Relaxed point defects in Ag2HgGeTe3S (Cm)

Each is one defect in a periodic cell, named by the atoms that it adds and removes. Nearby atoms may have rearranged, and its site needn't be the most stable one. Unless it was free, the lattice is the bulk crystal's, which may come from another functional.

One interstitial Cu atom (Ag12CuGe6Hg6S6Te18, charge +1), loosely relaxed in r2SCAN+rVV10:
49
Lattice="-4.2709 -8.7653 6.0591 4.2709 -8.7653 -6.0591 8.8581 -4.3827 6.0009" pbc="T T T"
Hg 5.918 -8.693 -3.017
S 4.416 -13.196 -1.72
Te 3.802 -8.768 -1.202
Te 8.381 -13.115 -1.114
Ag 4.461 -15.053 -0.072
Ag 4.3 -11.275 -0.101
Ag 4.329 -6.264 -0.115
Ag 0.002 -15.673 0.024
Ag 8.743 -10.547 -0.012
Ag 0.047 -2.025 0.002
Te 6.53 -15.483 1.641
Te 2.168 -15.143 1.564
Te 2.101 -11.129 1.587
Te 10.871 -11.146 1.608
Te 6.451 -10.797 1.559
Te 6.444 -6.706 1.569
Te 2.108 -6.385 1.614
Te 2.213 -2.305 1.632
Te 10.957 -15.2 1.686
Cu -0.565 -5.619 2.599
Hg 10.063 -17.472 2.997
Hg 10.398 -8.789 3.034
Hg 6.056 -13.12 3.056
Hg 1.715 -8.792 3.06
Hg 6.221 -4.378 3.106
Ge 6.076 -17.511 3.225
Ge 1.813 -13.15 3.208
Ge 6.155 -8.747 3.158
Ge 10.528 -13.134 3.257
Ge 2.122 -4.334 3.262
S 4.2 -17.481 4.416
S -0.079 -13.136 4.377
S 4.276 -8.615 4.361
S 8.659 -13.095 4.474
Te 3.897 -13.18 4.836
Te 8.226 -8.8 4.796
Te 8.093 -17.573 4.92
Te -0.441 -8.768 4.864
Ag 4.204 -10.612 5.739
Ag 8.821 -15.064 5.942
Ag 0.152 -11.297 5.99
Ag 4.462 -15.664 6.07
Ag 8.674 -11.226 6.142
Ag 4.565 -6.876 6.101
Te 6.287 -11.2 7.626
Te 6.613 -15.205 7.668
Te 2.209 -10.779 7.688
Ge 6.284 -13.231 9.331
S 4.421 -13.213 10.554

One interstitial Cu atom (Ag12CuGe6Hg6S6Te18, charge -1), loosely relaxed in r2SCAN+rVV10:
49
Lattice="-4.2709 -8.7653 6.0591 4.2709 -8.7653 -6.0591 8.8581 -4.3827 6.0009" pbc="T T T"
Hg 5.81 -8.718 -2.916
Hg 2.369 -12.645 -2.333
S 4.641 -13.099 -1.339
Te 3.629 -8.663 -1.236
Ag 8.582 -10.887 -0.163
Ag 4.341 -11.007 0.046
Ag 4.21 -6.201 0.04
Ag 4.361 -15.135 0.064
Ag 0.139 -1.839 0.052
Te 10.816 -11.027 1.443
Te 10.926 -15.115 1.539
Te 2.026 -15.189 1.592
Te 2.034 -11.12 1.609
Te 6.353 -6.745 1.64
Te 1.899 -6.371 1.565
Te 6.476 -10.84 1.722
Te 2.255 -2.316 1.689
Te 6.312 -15.751 1.845
Hg 10.342 -8.703 2.93
Hg 5.917 -13.273 2.973
Ge 10.488 -13.063 3.077
Hg 1.785 -8.74 3.052
Hg 6.257 -4.339 3.115
Ge 1.741 -13.173 3.211
Ge 6.126 -8.764 3.263
Ge 2.081 -4.392 3.256
Ge 5.872 -17.7 3.796
S 8.607 -13.122 4.271
S -0.164 -13.187 4.37
S 4.242 -8.795 4.475
S 3.715 -17.62 4.59
Te 8.738 -17.503 4.555
Te -0.493 -8.715 4.759
Te 8.261 -8.66 4.81
Te 3.794 -13.276 4.852
Te 4.078 -4.679 4.906
Ag 8.801 -19.937 5.831
Ag 8.814 -15.026 5.828
Ag 0.063 -11.209 5.813
Ag 8.556 -11.232 5.848
Ag 4.366 -10.833 5.938
Ag 4.346 -15.788 6.106
Ag 4.359 -7.295 6.471
Te 6.579 -15.143 7.497
Te 6.53 -10.888 7.739
Te 2.019 -10.741 7.759
Cu 4.293 -9.627 8.274
Ge 6.297 -13.076 9.111
S 4.48 -13.183 10.424

One interstitial Cu atom (Ag12CuGe6Hg6S6Te18, atomic moments summing to 0.6 μB), loosely relaxed in r2SCAN+rVV10:
49
Lattice="-4.2709 -8.7653 6.0591 4.2709 -8.7653 -6.0591 8.8581 -4.3827 6.0009" pbc="T T T"
Hg 5.86 -8.737 -2.928
Hg 2.126 -12.903 -2.728
S 4.347 -13.072 -1.469
Te 3.698 -8.715 -1.191
Te 8.208 -13.42 -1.108
Ag 8.677 -10.868 -0.169
Ag 4.273 -15.046 0.013
Ag 4.235 -6.233 0.003
Ag 4.377 -11.113 0.062
Ag 0.166 -1.833 0.088
Te 10.895 -15.056 1.482
Te 2 -15.176 1.615
Te 2.057 -11.128 1.614
Te 10.817 -11.036 1.558
Te 1.957 -6.385 1.599
Te 6.35 -15.543 1.705
Te 6.531 -10.777 1.681
Te 6.368 -6.693 1.651
Te 2.259 -2.338 1.726
Hg 1.639 -8.761 3.018
Hg 10.374 -8.726 3.027
Hg 5.944 -13.118 3.052
Ge 10.519 -13.093 3.147
Ge 1.739 -13.153 3.236
Ge 6.14 -8.728 3.249
Hg 6.131 -4.365 3.229
Ge 1.916 -4.395 3.292
Ge 5.89 -17.527 3.427
S 8.637 -13.161 4.338
S -0.145 -13.142 4.428
S 4.234 -8.792 4.413
S 3.948 -17.577 4.576
Te 8.347 -17.54 4.613
Te -0.503 -8.728 4.831
Te 8.236 -8.639 4.849
Te 3.807 -13.245 4.873
Ag 8.771 -11.172 5.777
Ag 8.765 -19.958 5.893
Ag 8.83 -15.092 5.873
Ag 0.128 -11.209 5.932
Ag 4.445 -10.774 5.89
Ag 4.368 -15.726 6.142
Ag 4.395 -7.313 6.382
Te 6.599 -15.184 7.588
Te 6.602 -11.086 7.637
Te 2.153 -10.779 7.773
Cu 4.505 -9.726 8.345
Ge 6.281 -13.153 9.201
S 4.443 -13.184 10.465
